Relaxed structures: CrMo2Fe6Si3

In CrMo2Fe6Si3, every Fe atom was replaced by Ru or Os. Each began in the structure of CrMo2Fe6Si3, and the atoms and the lattice relaxed within its symmetry.

CrMo2Fe6Si3 (Immm), spin-polarized, relaxed in r2SCAN (doubtful):
{"group": "Immm", "cell": {"a": 3.993, "b": 5.916, "c": 11.949}, "sites": [["Cr", "2d", 0, 0.5, 0], ["Fe", "4h", 0, 0.2464, 0.5], ["Fe", "8l", 0, 0.2515, 0.164], ["Mo", "4j", 0, 0.5, 0.3319], ["Si", "2a", 0, 0, 0], ["Si", "4i", 0, 0, 0.334]]}

CrMo2Fe6Si3 (Immm), spin-polarized, relaxed in HSE06:
{"group": "Immm", "cell": {"a": 4.093, "b": 5.456, "c": 12.299}, "sites": [["Cr", "2d", 0, 0.5, 0], ["Fe", "4h", 0, 0.2493, 0.5], ["Fe", "8l", 0, 0.2503, 0.1674], ["Mo", "4j", 0, 0.5, 0.3351], ["Si", "2a", 0, 0, 0], ["Si", "4i", 0, 0, 0.3365]]}

CrMo2Ru6Si3 (Immm), spin-polarized, unstable to distortion according to a learned potential, relaxed in r2SCAN (doubtful):
{"group": "Immm", "cell": {"a": 4.104, "b": 6.366, "c": 12.34}, "sites": [["Cr", "2d", 0, 0.5, 0], ["Mo", "4j", 0, 0.5, 0.3369], ["Ru", "4h", 0, 0.241, 0.5], ["Ru", "8l", 0, 0.2564, 0.1657], ["Si", "2a", 0, 0, 0], ["Si", "4i", 0, 0, 0.3327]]}

CrMo2Os6Si3 (Immm), unstable to distortion according to a learned potential, relaxed in r2SCAN:
{"group": "Immm", "cell": {"a": 4.006, "b": 6.954, "c": 11.775}, "sites": [["Cr", "2d", 0, 0.5, 0], ["Mo", "4j", 0, 0.5, 0.3635], ["Os", "4h", 0, 0.2064, 0.5], ["Os", "8l", 0, 0.2806, 0.1665], ["Si", "2a", 0, 0, 0], ["Si", "4i", 0, 0, 0.3082]]}

CrMo2Os6Si3 (Immm), unstable to distortion according to a learned potential, relaxed in HSE06:
{"group": "Immm", "cell": {"a": 3.994, "b": 6.868, "c": 11.826}, "sites": [["Cr", "2d", 0, 0.5, 0], ["Mo", "4j", 0, 0.5, 0.3641], ["Os", "4h", 0, 0.2084, 0.5], ["Os", "8l", 0, 0.2831, 0.1665], ["Si", "2a", 0, 0, 0], ["Si", "4i", 0, 0, 0.3072]]}

CrMo2Os6Si3 (Immm), held on the lattice of CrMo2Fe6Si3, spin-polarized, relaxed in PBEsol:
{"group": "Immm", "cell": {"a": 4.066, "b": 5.48, "c": 12.191}, "sites": [["Cr", "2d", 0, 0.5, 0], ["Mo", "4j", 0, 0.5, 0.3265], ["Os", "4h", 0, 0.2458, 0.5], ["Os", "8l", 0, 0.2526, 0.1586], ["Si", "2a", 0, 0, 0], ["Si", "4i", 0, 0, 0.3314]]}

CrMo2Os6Si3 (Immm), held on the lattice of CrMo2Fe6Si3, spin-polarized, relaxed in r2SCAN (doubtful):
{"group": "Immm", "cell": {"a": 3.994, "b": 5.916, "c": 11.947}, "sites": [["Cr", "2d", 0, 0.5, 0], ["Mo", "4j", 0, 0.5, 0.3432], ["Os", "4h", 0, 0.2298, 0.5], ["Os", "8l", 0, 0.2595, 0.1652], ["Si", "2a", 0, 0, 0], ["Si", "4i", 0, 0, 0.3276]]}

CrMo2Os6Si3 (Immm), held on the lattice of CrMo2Fe6Si3, spin-polarized, relaxed in HSE06:
{"group": "Immm", "cell": {"a": 4.092, "b": 5.457, "c": 12.301}, "sites": [["Cr", "2d", 0, 0.5, 0], ["Mo", "4j", 0, 0.5, 0.3256], ["Os", "4h", 0, 0.2477, 0.5], ["Os", "8l", 0, 0.2519, 0.1594], ["Si", "2a", 0, 0, 0], ["Si", "4i", 0, 0, 0.3332]]}
